Relaxed point defects in HfSe3Ga2Te (P3m1)

Each is one defect in a periodic cell, named by the atoms that it adds and removes. Nearby atoms may have rearranged, and its site needn't be the most stable one. Unless it was free, the lattice is the bulk crystal's, which may come from another functional.

One interstitial Se atom (Ga14Hf7Se22Te7, charge +4), relaxed in r2SCAN+rVV10:
50
Lattice="7.6826 6.6533 0 -1.9206 9.98 0 0 0 14.6274" pbc="T T T"
Hf -0.037 6.625 -0.001
Hf 7.551 6.567 0
Hf 3.772 6.756 0.019
Hf 5.851 9.944 0.002
Hf 1.859 9.964 0.124
Hf 3.82 13.263 0.127
Hf 1.906 3.35 0.153
Se -0.04 2.154 1.527
Se 5.679 5.551 1.52
Se -0.103 8.859 1.51
Se 3.85 8.891 1.521
Se 5.746 12.136 1.53
Se 1.909 5.586 1.552
Se 1.881 12.183 1.632
Se 1.905 3.35 4.742
Se 1.951 9.904 4.652
Se 3.902 13.344 4.712
Se 0.045 6.664 4.804
Se 3.873 6.674 4.808
Se -1.911 9.973 4.766
Se 5.789 9.981 4.794
Ga 1.96 12.148 5.635
Ga 0.045 8.904 5.835
Ga 5.786 12.214 5.834
Ga 0.044 2.203 5.868
Ga 1.974 5.531 5.879
Ga 5.788 5.535 5.873
Ga 3.853 8.908 5.877
Ga 1.971 12.095 8.027
Ga -0.041 2.082 8.321
Ga 1.999 5.73 8.321
Ga 5.738 5.688 8.33
Ga -0.099 8.869 8.286
Ga 3.995 8.945 8.336
Ga 5.908 12.152 8.289
Te 2.007 3.302 9.506
Te 3.817 13.261 9.517
Te 0.037 6.691 9.748
Te 1.928 9.962 9.736
Te 3.87 6.739 9.794
Te 5.874 10.014 9.774
Te 5.76 16.583 9.808
Se 1.893 12.212 11.331
Se 0.023 4.399 13.116
Se 5.726 7.749 13.087
Se 1.873 7.791 13.132
Se 3.756 11.094 13.129
Se 5.693 14.364 13.125
Se 3.808 4.377 13.167
Se 0.026 11.12 13.152

One interstitial Se atom (Ga14Hf7Se22Te7, charge -2), loosely relaxed in r2SCAN+rVV10:
50
Lattice="7.6826 6.6533 0 -1.9206 9.98 0 0 0 14.6274" pbc="T T T"
Hf 1.914 3.138 0.304
Hf 1.745 10.023 0.299
Hf -1.8 10.062 0.311
Se 5.742 12.179 1.114
Se 1.911 5.515 1.394
Se 5.733 5.507 1.38
Se -0.059 8.293 1.412
Se 3.806 8.849 1.421
Se 7.198 9.117 1.429
Se 2.403 12.425 1.38
Se 0.009 11.067 2.044
Se 1.932 3.376 4.822
Se 0.005 6.663 4.811
Se 3.848 6.672 4.797
Se 7.658 6.673 4.818
Se 1.943 9.985 4.821
Se 5.747 10.009 4.806
Se 3.86 13.334 4.805
Ga 0.008 2.252 5.922
Ga 0 8.888 5.922
Ga 1.946 12.217 5.922
Ga 5.775 12.218 5.943
Ga 1.945 5.583 5.956
Ga 5.759 5.564 5.955
Ga 3.86 8.873 5.954
Ga 0.019 2.242 8.346
Ga 0 8.891 8.344
Ga 1.942 12.208 8.345
Ga 1.961 5.577 8.379
Ga 5.766 5.571 8.379
Ga 3.856 8.873 8.378
Ga 5.78 12.213 8.361
Te 0.007 0.034 9.721
Te 1.936 3.339 9.711
Te 0.009 6.676 9.714
Te 1.908 9.996 9.71
Te 5.768 9.998 9.721
Te 3.848 13.322 9.717
Te 3.855 6.678 9.774
Se 0.098 4.208 12.938
Se 3.609 11.053 12.929
Se 5.889 14.566 12.93
Se 3.704 4.418 13.015
Se 5.817 7.646 13.044
Se 1.976 7.848 13.03
Se -0.026 11.058 13.176
Hf 0.031 6.52 14.219
Hf 5.659 10.024 14.225
Hf 3.897 13.388 14.169
Hf 3.847 6.663 14.523

One interstitial Se atom (Ga14Hf7Se22Te7, charge -1, atomic moments summing to 0.7 μB), loosely relaxed in r2SCAN+rVV10:
50
Lattice="7.6826 6.6533 0 -1.9206 9.98 0 0 0 14.6274" pbc="T T T"
Hf 1.779 10.008 0.245
Hf 0.106 0.091 0.269
Hf 1.926 3.151 0.255
Se 5.71 12.225 1.163
Se 1.863 5.533 1.393
Se 5.723 5.508 1.377
Se -0.14 8.337 1.429
Se 3.803 8.851 1.437
Se 2.331 12.468 1.414
Se -0.422 2.445 1.454
Se 0.163 10.956 2.049
Se 1.935 3.369 4.812
Se 0.009 6.665 4.803
Se 3.853 6.672 4.784
Se 7.669 6.672 4.811
Se 1.957 9.98 4.845
Se 5.757 10.01 4.795
Se 3.863 13.332 4.796
Ga 0.01 2.251 5.915
Ga 1.949 5.583 5.939
Ga 5.762 5.562 5.938
Ga 0.004 8.884 5.925
Ga 1.95 12.222 5.922
Ga 5.779 12.218 5.933
Ga 3.884 8.867 5.951
Ga 0.018 2.244 8.34
Ga 0 8.892 8.345
Ga 1.943 12.213 8.343
Ga 1.956 5.569 8.362
Ga 5.773 5.572 8.363
Ga 3.866 8.874 8.372
Ga 5.779 12.212 8.353
Te 0.006 0.037 9.713
Te 1.934 3.339 9.705
Te 0.01 6.673 9.703
Te 3.853 6.671 9.75
Te 1.915 9.998 9.697
Te 5.772 10 9.717
Te 3.85 13.327 9.707
Se 5.872 14.575 12.938
Se 0.064 4.216 12.953
Se 3.694 4.418 13.023
Se 3.623 11.059 12.969
Se 5.804 7.675 13.073
Se 1.946 7.85 13.059
Se -0.038 11.065 13.16
Hf 0.033 6.471 14.23
Hf 3.922 13.407 14.181
Hf 5.628 10.008 14.304
Hf 3.837 6.635 14.521

Ga in place of one Hf atom (Ga15Hf6Se21Te7, charge -1), loosely relaxed in r2SCAN+rVV10:
49
Lattice="7.6826 6.6533 0 -1.9206 9.98 0 0 0 14.6274" pbc="T T T"
Hf 3.909 6.595 0.048
Hf 5.71 9.993 -0.001
Hf 3.817 13.353 0.049
Se -0.02 2.047 1.371
Se -0.018 8.875 1.421
Se 1.861 5.519 1.481
Se 5.667 5.485 1.548
Se 3.819 8.864 1.501
Se 1.875 12.165 1.49
Se 5.749 12.167 1.498
Se 0.002 0.01 4.764
Se 1.929 3.335 4.782
Se 0.004 6.669 4.776
Se 3.842 6.661 4.78
Se 1.925 9.988 4.785
Se 5.771 9.991 4.783
Se 3.85 13.315 4.783
Ga 0.018 2.219 5.904
Ga 1.928 5.555 5.908
Ga 5.777 5.558 5.904
Ga 0.002 8.885 5.905
Ga 3.856 8.876 5.906
Ga 1.94 12.205 5.91
Ga 5.78 12.211 5.91
Ga 0.018 2.219 8.33
Ga 1.933 5.559 8.33
Ga 5.781 5.556 8.331
Ga 0.008 8.883 8.333
Ga 3.866 8.872 8.33
Ga 1.946 12.205 8.333
Ga 5.781 12.21 8.335
Te 0.002 0.011 9.708
Te 1.929 3.34 9.684
Te 0.006 6.67 9.701
Te 3.849 6.659 9.696
Te 1.934 9.983 9.686
Te 5.773 9.99 9.693
Te 3.851 13.32 9.7
Se 0.058 11.115 12.995
Se -0.022 4.436 13.09
Se 3.832 4.406 13.107
Se 1.944 7.72 13.093
Se 5.726 7.742 13.084
Se 3.843 11.083 13.111
Se 5.728 14.491 13.131
Ga 0.067 0.113 14.304
Hf 1.872 3.294 14.607
Hf 0.024 6.682 14.59
Hf 1.868 9.948 14.608

Ga in place of one Te atom (Ga15Hf7Se21Te6, charge +1), loosely relaxed in r2SCAN+rVV10:
49
Lattice="7.6826 6.6533 0 -1.9206 9.98 0 0 0 14.6274" pbc="T T T"
Hf 3.733 6.644 0.008
Hf 5.68 10.035 0.014
Hf 7.594 6.659 0.176
Se -0.091 2.279 1.53
Se 5.627 5.536 1.544
Se 1.812 5.565 1.505
Se -0.046 8.857 1.523
Se 3.757 8.888 1.496
Se 1.81 12.213 1.469
Se 5.667 12.245 1.484
Se -1.872 9.99 4.518
Se 1.963 3.328 4.761
Se 0.046 6.669 4.778
Se 3.888 6.653 4.791
Se 1.967 10.028 4.799
Se 5.785 9.963 4.79
Se 3.927 13.297 4.764
Ga 0.049 2.129 5.798
Ga 5.909 5.579 5.789
Ga -0.023 8.94 5.806
Ga 1.967 5.54 5.872
Ga 3.864 8.868 5.921
Ga 5.839 12.177 5.898
Ga 1.994 12.254 5.904
Ga 0.085 1.731 8.22
Ga 6.295 5.704 8.21
Ga -0.391 9.181 8.24
Ga 1.947 5.524 8.297
Ga 3.786 8.824 8.346
Ga 5.945 12.108 8.324
Ga 2.03 12.344 8.327
Te 1.823 3.208 9.632
Te 4.094 6.502 9.579
Te 0.061 6.841 9.623
Te 5.894 9.767 9.619
Te 1.82 10.054 9.611
Te 4.062 13.4 9.642
Ga 7.447 6.789 11.091
Se 3.747 4.447 13.08
Se -0.096 4.456 13.073
Se 1.857 7.766 13.079
Se -0.126 11.078 13.141
Se 3.761 11.102 13.092
Se 5.676 14.48 13.127
Se 5.693 7.766 13.165
Hf 1.824 3.361 14.599
Hf -0.064 6.664 14.59
Hf 1.86 9.973 14.615
Hf 3.731 13.318 14.614

Ga in place of one Se atom (Ga15Hf7Se20Te7, charge +1), relaxed in r2SCAN+rVV10:
49
Lattice="7.6826 6.6533 0 -1.9206 9.98 0 0 0 14.6274" pbc="T T T"
Hf 1.916 3.307 0.021
Hf -0.018 6.64 0.029
Hf 3.838 6.646 0.021
Hf 1.911 9.979 0.026
Hf 5.757 9.97 0.018
Hf 3.839 13.288 0.023
Se -0.019 2.196 1.543
Se 1.905 5.53 1.52
Se 5.766 5.543 1.535
Se -0.024 8.871 1.545
Se 3.832 8.866 1.527
Se 1.909 12.196 1.542
Se 5.746 12.184 1.544
Se 1.882 3.281 4.733
Se 0.001 6.648 4.725
Se 3.696 6.69 4.673
Se 2.053 10.034 4.669
Se 3.815 13.427 4.739
Se 5.732 10.07 4.766
Ga -1.857 9.927 5.158
Ga 5.53 5.667 5.843
Ga 0.209 8.893 5.801
Ga -0.085 2.47 5.936
Ga 1.872 5.546 5.88
Ga 3.841 8.891 5.887
Ga 1.926 12.202 5.863
Ga 5.731 12.339 5.882
Ga 1.969 5.514 8.302
Ga 5.75 5.566 8.285
Ga 0.141 8.814 8.254
Ga 3.818 8.843 8.321
Ga 1.961 12.139 8.285
Ga 5.797 12.212 8.297
Ga 0.022 2.139 8.361
Te 1.952 3.29 9.634
Te -1.861 9.889 9.621
Te 5.768 9.969 9.625
Te 3.846 13.309 9.625
Te 0.042 6.62 9.667
Te 3.855 6.638 9.714
Te 1.949 9.975 9.732
Se -0.001 4.418 13.129
Se 3.84 4.42 13.136
Se 1.908 7.754 13.146
Se 5.761 7.751 13.116
Se 0 11.074 13.111
Se 3.837 11.076 13.123
Se 5.756 14.398 13.12
Hf 5.76 16.625 14.624

Ga in place of one Se atom (Ga15Hf7Se20Te7, charge +3), loosely relaxed in r2SCAN+rVV10:
49
Lattice="7.6826 6.6533 0 -1.9206 9.98 0 0 0 14.6274" pbc="T T T"
Hf 3.789 6.695 0.021
Hf 5.717 9.971 0.029
Hf 1.985 3.361 0.06
Hf -0.02 6.604 0.058
Hf 1.885 9.976 0.063
Hf 3.854 13.229 0.066
Se -0.068 8.88 1.533
Se -0.04 2.125 1.567
Se 1.911 5.549 1.569
Se 5.793 5.59 1.558
Se 3.816 8.856 1.561
Se 1.911 12.188 1.586
Se 5.745 12.168 1.582
Ga 7.083 6.983 3.473
Se 1.882 3.3 4.702
Se 3.82 6.646 4.739
Se -0.022 6.696 4.714
Se 1.93 10 4.712
Se 5.758 10.02 4.737
Se 3.822 13.339 4.726
Ga 1.873 5.514 5.871
Ga 5.57 5.463 5.949
Ga 3.868 8.882 5.897
Ga 1.891 12.194 5.892
Ga 5.748 12.288 5.902
Ga -0.026 2.488 5.979
Ga 0.359 8.712 6.038
Ga 1.926 5.541 8.3
Ga 3.845 8.893 8.321
Ga 1.939 12.203 8.314
Ga 5.79 12.217 8.322
Ga 0.018 2.192 8.399
Ga 5.824 5.586 8.371
Ga 0.022 8.9 8.445
Te 3.841 6.662 9.641
Te 1.939 3.342 9.67
Te 0.021 6.642 9.697
Te 1.958 10.016 9.718
Te 5.761 9.999 9.67
Te 3.851 13.327 9.654
Te 0.011 0.01 9.755
Se 5.72 7.767 13.109
Se 0.02 11.115 13.131
Se 5.743 14.346 13.123
Se 0.002 4.373 13.192
Se 3.873 4.425 13.192
Se 1.882 7.761 13.163
Se 3.826 11.079 13.155
Hf -1.913 9.947 14.481

Ga in place of one Se atom (Ga15Hf7Se20Te7, charge -1), relaxed in r2SCAN+rVV10:
49
Lattice="7.6826 6.6533 0 -1.9206 9.98 0 0 0 14.6274" pbc="T T T"
Hf 5.732 16.606 0.038
Hf 1.89 3.299 0.068
Hf -0.041 6.621 0.06
Hf 3.808 6.629 0.076
Hf 1.897 9.958 0.062
Hf 5.733 9.956 0.068
Hf 3.808 13.267 0.06
Se -0.04 2.182 1.583
Se 1.875 5.521 1.559
Se 5.737 5.523 1.571
Se 3.806 8.848 1.567
Se -0.047 8.851 1.568
Se 1.882 12.173 1.569
Se 5.725 12.178 1.569
Se 2.028 3.451 4.738
Se 0.016 6.576 4.734
Se 3.731 6.735 4.709
Se 1.998 9.982 4.718
Se 3.762 13.273 4.738
Se 5.727 10.128 4.76
Ga -0.001 0.042 5.033
Ga 0.046 2.344 5.666
Ga 5.677 5.566 5.683
Ga 0.05 8.849 5.706
Ga 1.934 5.596 5.926
Ga 3.886 8.909 5.868
Ga 1.906 12.164 5.882
Ga 5.733 12.303 5.886
Ga 0.021 2.31 8.136
Ga 5.68 5.548 8.153
Ga 0.086 8.842 8.165
Ga 1.939 5.575 8.347
Ga 3.851 8.893 8.297
Ga 1.934 12.197 8.309
Ga 5.758 12.27 8.309
Te -0.002 0.024 9.429
Te 5.783 10.017 9.614
Te 1.913 3.324 9.653
Te -0.005 6.693 9.684
Te 3.859 6.693 9.692
Te 1.916 9.987 9.67
Te 3.82 13.368 9.663
Se -0.033 4.395 13.171
Se 3.815 4.408 13.181
Se 1.89 7.739 13.182
Se 5.732 7.739 13.171
Se -0.028 11.062 13.164
Se 3.813 11.061 13.163
Se 5.731 14.386 13.162

Ga in place of one Se atom (Ga15Hf7Se20Te7, charge +4, atomic moments summing to 0.7 μB), relaxed in r2SCAN+rVV10:
49
Lattice="7.6826 6.6533 0 -1.9206 9.98 0 0 0 14.6274" pbc="T T T"
Hf 0.068 6.544 0.058
Hf 3.876 6.715 0.062
Hf 1.79 9.932 0.095
Hf 3.825 13.269 0.157
Se 5.749 12.089 1.547
Se 1.934 5.475 1.569
Se 5.808 5.557 1.566
Se -0.082 8.825 1.571
Se 3.849 8.884 1.558
Se 1.843 12.207 1.584
Ga 0.047 2.306 2.807
Se -0.005 6.701 4.642
Se 3.816 6.652 4.644
Se 1.957 9.991 4.648
Se -0.004 0.118 4.717
Se 1.835 3.296 4.749
Se 5.849 9.945 4.725
Se 3.843 13.324 4.661
Ga 1.893 5.608 5.785
Ga 5.729 5.555 5.772
Ga 3.844 8.836 5.782
Ga 0.047 8.908 5.768
Ga 1.966 12.173 5.787
Ga 5.791 12.249 5.769
Ga 0.005 2.221 6.051
Ga 1.926 5.56 8.223
Ga 5.785 5.604 8.208
Ga -0.028 8.923 8.205
Ga 3.866 8.929 8.221
Ga 1.889 12.234 8.22
Ga 5.767 12.203 8.203
Ga -0.001 2.254 8.447
Te 0.013 6.659 9.602
Te 3.869 6.667 9.613
Te 1.922 9.973 9.613
Te 3.857 13.308 9.581
Te 1.979 3.366 9.709
Te -1.907 9.932 9.706
Te 5.733 10.02 9.719
Se 3.935 4.453 13.1
Se 3.71 11.128 13.102
Se 5.742 14.254 13.095
Se -0.008 4.321 13.235
Se 1.91 7.733 13.171
Se 5.822 7.76 13.22
Se -0.072 11.093 13.227
Hf 2.14 3.43 14.529
Hf 5.506 10.073 14.504
Hf 5.755 16.326 14.511

Hf in place of one Ga atom (Ga13Hf8Se21Te7, charge +1), loosely relaxed in r2SCAN+rVV10:
49
Lattice="7.6826 6.6533 0 -1.9206 9.98 0 0 0 14.6274" pbc="T T T"
Hf 1.937 3.31 0.102
Hf -0.009 6.612 0.076
Hf 3.814 6.635 0.078
Hf 1.861 9.939 0.074
Hf 5.699 9.964 0.111
Hf 3.802 13.264 0.094
Hf 5.751 16.558 0.106
Se 1.892 5.518 1.598
Se 5.725 5.511 1.586
Se -0.021 8.822 1.613
Se 3.789 8.842 1.595
Se 1.897 12.149 1.607
Se 5.736 12.179 1.592
Se -0.02 2.191 1.743
Se 2.214 3.504 4.741
Se 0.046 6.661 4.714
Se 3.848 6.718 4.706
Se 1.886 9.989 4.719
Se 3.873 13.328 4.716
Hf 0.031 2.241 4.844
Se 5.534 10.142 4.763
Se 5.739 16.352 4.754
Ga 5.621 5.493 5.93
Ga 1.958 5.708 5.936
Ga 0.099 8.823 5.936
Ga 3.734 8.837 5.932
Ga 2.083 12.141 5.921
Ga 5.799 12.399 5.938
Ga 0.043 2.245 7.694
Ga 5.744 5.536 8.347
Ga 1.997 12.228 8.336
Ga 1.964 5.622 8.36
Ga 0.046 8.873 8.356
Ga 3.841 8.888 8.351
Ga 5.789 12.277 8.353
Te 0.002 0.166 9.433
Te 1.84 3.287 9.434
Te 5.903 9.951 9.432
Te 0.02 6.685 9.746
Te 1.941 10.026 9.713
Te 3.868 6.691 9.751
Te 3.867 13.336 9.753
Se -0.019 4.364 13.236
Se 3.814 4.394 13.192
Se 1.901 7.729 13.177
Se 5.773 7.734 13.24
Se 3.822 11.038 13.203
Se -0.052 11.072 13.211
Se 5.732 14.382 13.208

Hf in place of one Ga atom (Ga13Hf8Se21Te7, charge -1), loosely relaxed in r2SCAN+rVV10:
49
Lattice="7.6826 6.6533 0 -1.9206 9.98 0 0 0 14.6274" pbc="T T T"
Hf -0.033 6.728 0.009
Hf 3.826 6.71 0.015
Hf 7.667 6.705 0.021
Hf 1.894 10.018 0.03
Hf 5.719 10.047 0.002
Hf 3.82 13.378 0.02
Hf 1.903 3.377 0.062
Se -0.055 2.264 1.53
Se 1.882 5.606 1.523
Se 5.74 5.614 1.547
Se -0.036 8.911 1.547
Se 3.82 8.918 1.549
Se 1.914 12.234 1.539
Se 5.733 12.254 1.525
Se -0.095 6.674 4.579
Se 1.949 3.449 4.705
Se 3.911 6.729 4.666
Se 1.765 10.041 4.801
Se 3.679 13.343 4.796
Se 5.69 10.09 4.885
Se -0.012 0.115 4.975
Ga 3.715 8.934 5.803
Ga 5.645 12.426 5.763
Ga 5.81 5.61 5.872
Ga 2.035 5.795 5.855
Ga -0.114 8.827 5.904
Ga 1.75 12.248 5.991
Hf 0.076 3.935 6.448
Ga 0.731 1.921 8.081
Ga 3.811 8.698 8.176
Ga 5.78 5.446 8.271
Ga 5.923 12.271 8.265
Ga 0.108 8.623 8.354
Ga 1.84 12.127 8.438
Ga 1.666 5.087 8.501
Te 6.047 9.783 9.038
Te 3.738 6.484 9.515
Te -1.873 9.872 9.616
Te 3.909 13.165 9.609
Te 2.027 9.844 9.691
Te 0.01 6.545 9.938
Te 2.078 3.084 10.209
Se -0.011 4.476 13.148
Se 3.827 4.491 13.143
Se 1.912 7.816 13.117
Se 5.744 7.812 13.112
Se 3.803 11.15 13.116
Se 5.733 14.468 13.109
Se -0.011 11.132 13.162

Hf in place of one Te atom (Ga14Hf8Se21Te6, charge +2), relaxed in r2SCAN+rVV10:
49
Lattice="7.6826 6.6533 0 -1.9206 9.98 0 0 0 14.6274" pbc="T T T"
Se 1.873 12.069 1.321
Se 5.762 12.153 1.343
Se 0.021 2.144 1.386
Se 1.943 5.44 1.365
Se 5.767 5.396 1.385
Se 0.023 8.779 1.383
Se 3.888 8.757 1.369
Se 7.658 6.766 4.699
Se -0.021 6.722 4.752
Se 1.921 10.133 4.818
Se 1.839 3.374 4.946
Se 3.859 6.714 4.94
Se 5.746 10.033 4.976
Se 3.847 13.47 4.96
Ga -0.023 8.972 5.802
Ga 1.864 5.64 5.922
Ga 3.762 8.958 5.995
Ga 1.924 12.328 6.003
Ga 5.791 12.301 5.986
Ga -0.037 2.167 6.094
Ga 5.883 5.725 6.092
Ga -0.407 9.092 8.195
Ga 1.909 5.608 8.349
Ga 3.648 8.873 8.426
Ga 5.802 12.296 8.419
Ga 1.872 12.471 8.442
Ga -0.217 1.832 8.576
Ga 6.243 6.058 8.554
Te 1.683 10.138 9.745
Te 1.692 3.341 9.768
Te 3.874 6.617 9.766
Te 0.008 6.837 9.849
Te 5.62 10.012 9.76
Te 3.959 13.601 9.767
Hf -1.175 9.428 10.729
Se 5.829 7.642 12.936
Se -0.053 10.912 12.883
Se 5.81 14.387 12.9
Se 3.85 4.324 12.956
Se 0.014 4.355 12.957
Se 1.964 7.642 12.964
Se 3.853 10.97 12.955
Hf 1.9 3.287 14.479
Hf 3.907 6.538 14.476
Hf 0.053 6.564 14.507
Hf 1.991 9.803 14.496
Hf 5.792 9.923 14.483
Hf 3.77 13.145 14.481
Hf 5.742 16.552 14.595

Hf in place of one Se atom (Ga14Hf8Se20Te7, charge +2), loosely relaxed in r2SCAN+rVV10:
49
Lattice="7.6826 6.6533 0 -1.9206 9.98 0 0 0 14.6274" pbc="T T T"
Hf 1.926 9.972 0.023
Hf 7.633 6.636 0.068
Se 0.013 2.276 1.399
Se 1.949 5.543 1.369
Se 3.864 8.861 1.414
Se 1.863 12.245 1.367
Se 5.74 12.219 1.42
Se 5.69 5.557 1.463
Se -0.011 8.879 1.465
Se 1.916 3.319 4.837
Se 0.01 0.009 4.881
Se 3.836 6.65 4.923
Se 0.019 6.654 4.904
Se 1.922 10.002 4.867
Se 5.752 9.969 4.883
Se 3.829 13.325 4.891
Ga 0.02 2.229 5.983
Ga 1.93 5.488 5.996
Ga 5.796 5.56 5.997
Ga 0.024 8.889 5.981
Ga 3.821 8.891 5.989
Ga 1.906 12.211 5.988
Ga 5.761 12.195 5.983
Ga 0.025 2.244 8.424
Ga 5.685 5.475 8.435
Ga 1.931 5.588 8.446
Ga 0.028 8.838 8.417
Ga 3.941 8.798 8.427
Ga 1.925 12.219 8.436
Ga 5.759 12.176 8.396
Te -0.017 6.625 9.789
Te -1.901 9.981 9.813
Te 1.924 9.984 9.837
Te 5.77 9.977 9.809
Te 3.857 13.275 9.814
Te 3.839 6.636 9.853
Te 1.919 3.258 9.952
Hf -0.028 10.9 11.913
Se 3.883 4.434 12.979
Se -0.07 4.476 12.982
Se 1.872 7.83 13.006
Se 5.857 7.768 13.023
Se 3.747 11.127 13.02
Se 5.836 14.514 13.033
Hf 1.896 3.338 14.437
Hf 3.805 6.673 14.475
Hf 5.754 10.003 14.516
Hf 3.844 13.35 14.55
Hf 0.012 6.643 14.567

Hf in place of one Se atom (Ga14Hf8Se20Te7, charge +4), loosely relaxed in r2SCAN+rVV10:
49
Lattice="7.6826 6.6533 0 -1.9206 9.98 0 0 0 14.6274" pbc="T T T"
Hf 2.03 3.352 0.123
Hf 3.693 6.695 0.119
Hf 3.838 13.197 0.139
Hf -0.04 6.487 0.151
Hf 5.655 9.937 0.164
Hf 1.903 9.998 0.184
Se -0.008 2.078 1.679
Se 1.898 5.501 1.677
Se 5.825 5.556 1.653
Se 3.783 8.824 1.676
Se -0.146 8.894 1.698
Se 5.728 12.14 1.673
Se 1.91 12.188 1.686
Hf 7.577 6.655 3.316
Se 0.097 6.587 4.703
Se 3.841 6.604 4.719
Se 5.756 9.971 4.735
Se 2.054 10.078 4.691
Se 1.82 3.132 4.751
Se 4.005 13.543 4.761
Ga -0.198 9.064 5.298
Ga -0.191 1.939 5.838
Ga 1.923 5.424 5.828
Ga 5.962 5.926 5.813
Ga 3.835 8.845 5.797
Ga 1.994 12.272 5.778
Ga 5.846 12.259 5.809
Ga -0.089 9.035 7.857
Ga 1.985 5.57 8.243
Ga 5.836 5.685 8.244
Ga 3.851 8.9 8.217
Ga 1.954 12.303 8.207
Ga 5.805 12.253 8.229
Ga -0.047 2.176 8.27
Te 0.098 6.755 9.587
Te 1.87 9.904 9.558
Te 1.924 3.265 9.678
Te 3.907 6.64 9.707
Te -1.788 9.898 9.747
Te 5.776 9.984 9.698
Te 3.902 13.312 9.674
Se 5.679 7.748 13.229
Se 3.802 11.027 13.247
Se 0.042 11.093 13.217
Se 5.754 14.296 13.217
Se -0.026 4.319 13.308
Se 3.894 4.436 13.274
Se 1.818 7.77 13.289
Hf 5.757 16.581 14.453

Hf in place of one Se atom (Ga14Hf8Se20Te7, charge +6), loosely relaxed in r2SCAN+rVV10:
49
Lattice="7.6826 6.6533 0 -1.9206 9.98 0 0 0 14.6274" pbc="T T T"
Hf 1.941 3.411 0.065
Hf -0.164 6.495 0.095
Hf 3.541 6.765 0.065
Hf 1.808 10.048 0.134
Hf 5.512 9.971 0.116
Hf 3.726 13.224 0.088
Se -0.126 2.139 1.633
Se 1.783 5.548 1.636
Se 5.683 5.584 1.604
Se 1.795 12.227 1.64
Se 5.61 12.163 1.633
Se -0.25 8.933 1.693
Se 3.659 8.864 1.661
Hf 7.478 6.686 3.077
Se 0.134 6.667 4.678
Se 2.056 9.999 4.72
Se 4.023 13.328 4.739
Se 2.003 3.271 4.754
Se 4.137 6.603 4.782
Se 5.973 9.872 4.777
Ga -0.311 9.144 5.381
Ga 2.019 5.569 5.818
Ga 2.049 12.148 5.827
Ga 5.979 12.225 5.819
Ga 3.969 8.859 5.862
Ga 0.177 2.469 6.122
Ga 5.712 5.314 6.138
Ga -0.04 9.016 7.9
Ga 2.108 5.608 8.258
Ga 3.975 8.913 8.282
Ga 2.048 12.238 8.26
Ga 5.902 12.225 8.253
Ga 0.135 2.171 8.534
Ga 5.944 5.534 8.539
Te 0.205 6.733 9.634
Te 1.929 9.793 9.621
Te 2.132 3.347 9.767
Te 3.996 6.661 9.78
Te -1.68 9.875 9.838
Te 5.887 10.001 9.787
Te 3.993 13.148 9.783
Se 3.789 4.495 13.234
Se 1.672 7.823 13.245
Se 5.555 7.789 13.181
Se -0.076 11.13 13.196
Se 3.681 11.071 13.192
Se 5.639 14.335 13.183
Se -0.151 4.348 13.271
Hf 7.541 6.646 14.385

Hf in place of one Se atom (Ga14Hf8Se20Te7, charge +3, atomic moments summing to 0.7 μB), loosely relaxed in r2SCAN+rVV10:
49
Lattice="7.6826 6.6533 0 -1.9206 9.98 0 0 0 14.6274" pbc="T T T"
Hf 7.549 6.603 0.079
Se 0 2.237 1.428
Se 1.919 5.58 1.44
Se -0.003 8.916 1.414
Se 3.822 8.862 1.426
Se 1.851 12.201 1.387
Se 5.669 5.538 1.494
Se 5.724 12.203 1.465
Se 1.926 3.305 4.852
Se 0.005 6.653 4.876
Se 3.854 6.652 4.876
Se -1.896 9.985 4.877
Se 1.927 9.99 4.869
Se 5.773 9.962 4.876
Se 3.833 13.307 4.896
Ga 1.937 5.51 5.93
Ga 0.027 2.216 5.984
Ga 5.8 5.556 5.964
Ga 0.028 8.87 5.972
Ga 3.841 8.879 5.96
Ga 1.916 12.193 5.988
Ga 5.77 12.182 5.982
Ga 0.03 2.243 8.436
Ga 5.66 5.464 8.402
Ga 1.936 5.693 8.366
Ga 0.032 8.836 8.417
Ga 4.001 8.786 8.398
Ga 1.956 12.21 8.44
Ga 5.778 12.177 8.397
Te 0 6.626 9.801
Te 3.844 6.634 9.848
Te -1.913 9.963 9.828
Te 5.783 9.985 9.825
Te 3.879 13.286 9.816
Te 1.942 3.337 9.908
Te 1.955 9.966 9.852
Hf -0.008 11.054 11.704
Se -0.034 4.436 13.021
Se 3.825 4.413 13.031
Se 1.867 7.779 13.03
Se 5.818 7.758 13.037
Se 3.811 11.13 13.025
Se 5.784 14.484 13.056
Hf 3.807 6.682 14.508
Hf 1.88 3.418 14.58
Hf -0.052 6.662 14.59
Hf 1.959 9.965 14.577
Hf 5.767 10.002 14.557
Hf 3.809 13.299 14.578

Te in place of one Ga atom (Ga13Hf7Se21Te8, charge +1), loosely relaxed in r2SCAN+rVV10:
49
Lattice="7.6826 6.6533 0 -1.9206 9.98 0 0 0 14.6274" pbc="T T T"
Hf 1.898 3.319 0.007
Hf 3.812 6.652 0
Hf 1.887 9.965 0.006
Hf 5.736 9.971 0.025
Hf 3.825 13.304 0.014
Se -0.028 2.198 1.51
Se 1.886 5.539 1.505
Se 5.725 5.541 1.509
Se -0.029 8.852 1.508
Se 3.808 8.861 1.516
Se 1.895 12.188 1.506
Se 5.741 12.194 1.511
Se 5.799 16.425 4.566
Se 2.041 3.321 4.683
Se 0.02 6.537 4.816
Se 3.833 6.634 4.79
Se 1.986 9.931 4.802
Se 5.807 9.919 4.768
Se 3.915 13.203 4.809
Ga 0.143 2.009 5.514
Ga 5.785 5.488 5.809
Ga 0.038 8.787 5.822
Ga 1.955 5.474 5.937
Ga 1.968 12.162 5.9
Ga 3.913 8.836 5.954
Ga 5.822 12.087 6
Te 0.006 2.602 8.104
Ga 5.724 5.618 8.224
Ga -0.019 8.922 8.233
Ga 1.984 12.259 8.336
Ga 1.944 5.605 8.38
Ga 3.888 8.984 8.397
Ga 5.756 12.115 8.457
Te -0.033 0.168 9.549
Te -0.025 6.736 9.702
Te 3.866 6.725 9.687
Te 1.846 10.027 9.663
Te 3.88 13.451 9.703
Te 2.075 3.424 9.879
Te 5.487 10.114 10.135
Se -0.02 4.418 13.113
Se 3.818 4.418 13.111
Se 1.906 7.747 13.095
Se 5.744 7.745 13.118
Se -0.02 11.071 13.106
Se 3.815 11.083 13.139
Se 5.741 14.403 13.088
Hf -0.02 6.646 14.609
Hf 7.662 6.635 14.616
